Relaxed structures: MgAuIn

In MgAuIn, every Au atom was replaced by Cu, Zn or Pt. Each began in the structure of MgAuIn, and the atoms and the lattice relaxed within its symmetry.

MgAuIn (F-43m), relaxed in SOGGA (VASP):
{"group": "F-43m", "cell": {"a": 6.404}, "sites": [["Au", "4c", 0.25, 0.25, 0.25], ["In", "4b", 0, 0, 0.5], ["Mg", "4a", 0, 0, 0]]}

MgAuIn (F-43m), relaxed in MS2 (GPAW):
{"group": "F-43m", "cell": {"a": 6.421}, "sites": [["Au", "4c", 0.25, 0.25, 0.25], ["In", "4b", 0, 0, 0.5], ["Mg", "4a", 0, 0, 0]]}

MgCuIn (F-43m), relaxed in MS2 (GPAW):
{"group": "F-43m", "cell": {"a": 6.179}, "sites": [["Cu", "4c", 0.25, 0.25, 0.25], ["In", "4b", 0, 0, 0.5], ["Mg", "4a", 0, 0, 0]]}

MgCuIn (F-43m), relaxed in HSE06 (our DFT code):
{"group": "F-43m", "cell": {"a": 6.259}, "sites": [["Cu", "4c", 0.25, 0.25, 0.25], ["In", "4b", 0, 0, 0.5], ["Mg", "4a", 0, 0, 0]]}

MgZnIn (F-43m), relaxed in PBEsol (our DFT code):
{"group": "F-43m", "cell": {"a": 6.345}, "sites": [["In", "4b", 0, 0, 0.5], ["Mg", "4a", 0, 0, 0], ["Zn", "4c", 0.25, 0.25, 0.25]]}

MgZnIn (F-43m), relaxed in LDA (VASP):
{"group": "F-43m", "cell": {"a": 6.261}, "sites": [["In", "4b", 0, 0, 0.5], ["Mg", "4a", 0, 0, 0], ["Zn", "4c", 0.25, 0.25, 0.25]]}

MgZnIn (F-43m), relaxed in MS2 (GPAW):
{"group": "F-43m", "cell": {"a": 6.332}, "sites": [["In", "4b", 0, 0, 0.5], ["Mg", "4a", 0, 0, 0], ["Zn", "4c", 0.25, 0.25, 0.25]]}

MgZnIn (F-43m), relaxed in HSE06 (our DFT code):
{"group": "F-43m", "cell": {"a": 6.429}, "sites": [["In", "4b", 0, 0, 0.5], ["Mg", "4a", 0, 0, 0], ["Zn", "4c", 0.25, 0.25, 0.25]]}

MgPtIn (F-43m), relaxed in LDA (VASP):
{"group": "F-43m", "cell": {"a": 6.242}, "sites": [["In", "4b", 0, 0, 0.5], ["Mg", "4a", 0, 0, 0], ["Pt", "4c", 0.25, 0.25, 0.25]]}

MgPtIn (F-43m), relaxed in SOGGA (VASP):
{"group": "F-43m", "cell": {"a": 6.279}, "sites": [["In", "4b", 0, 0, 0.5], ["Mg", "4a", 0, 0, 0], ["Pt", "4c", 0.25, 0.25, 0.25]]}

MgPtIn (F-43m), relaxed in MS2 (GPAW):
{"group": "F-43m", "cell": {"a": 6.291}, "sites": [["In", "4b", 0, 0, 0.5], ["Mg", "4a", 0, 0, 0], ["Pt", "4c", 0.25, 0.25, 0.25]]}

MgZnIn (F-43m), held on the lattice of MgAuIn, relaxed in r2SCAN (our DFT code):
{"group": "F-43m", "cell": {"a": 6.454}, "sites": [["In", "4b", 0, 0, 0.5], ["Mg", "4a", 0, 0, 0], ["Zn", "4c", 0.25, 0.25, 0.25]]}

MgZnIn (F-43m), held on the lattice of MgAuIn, relaxed in PBEsol (our DFT code):
{"group": "F-43m", "cell": {"a": 6.428}, "sites": [["In", "4b", 0, 0, 0.5], ["Mg", "4a", 0, 0, 0], ["Zn", "4c", 0.25, 0.25, 0.25]]}

MgZnIn (F-43m), held on the lattice of MgAuIn, relaxed in LDA (VASP):
{"group": "F-43m", "cell": {"a": 6.362}, "sites": [["In", "4b", 0, 0, 0.5], ["Mg", "4a", 0, 0, 0], ["Zn", "4c", 0.25, 0.25, 0.25]]}

MgZnIn (F-43m), held on the lattice of MgAuIn, relaxed in MS2 (GPAW):
{"group": "F-43m", "cell": {"a": 6.421}, "sites": [["In", "4b", 0, 0, 0.5], ["Mg", "4a", 0, 0, 0], ["Zn", "4c", 0.25, 0.25, 0.25]]}

MgZnIn (F-43m), held on the lattice of MgAuIn, relaxed in HSE06 (our DFT code):
{"group": "F-43m", "cell": {"a": 6.473}, "sites": [["In", "4b", 0, 0, 0.5], ["Mg", "4a", 0, 0, 0], ["Zn", "4c", 0.25, 0.25, 0.25]]}
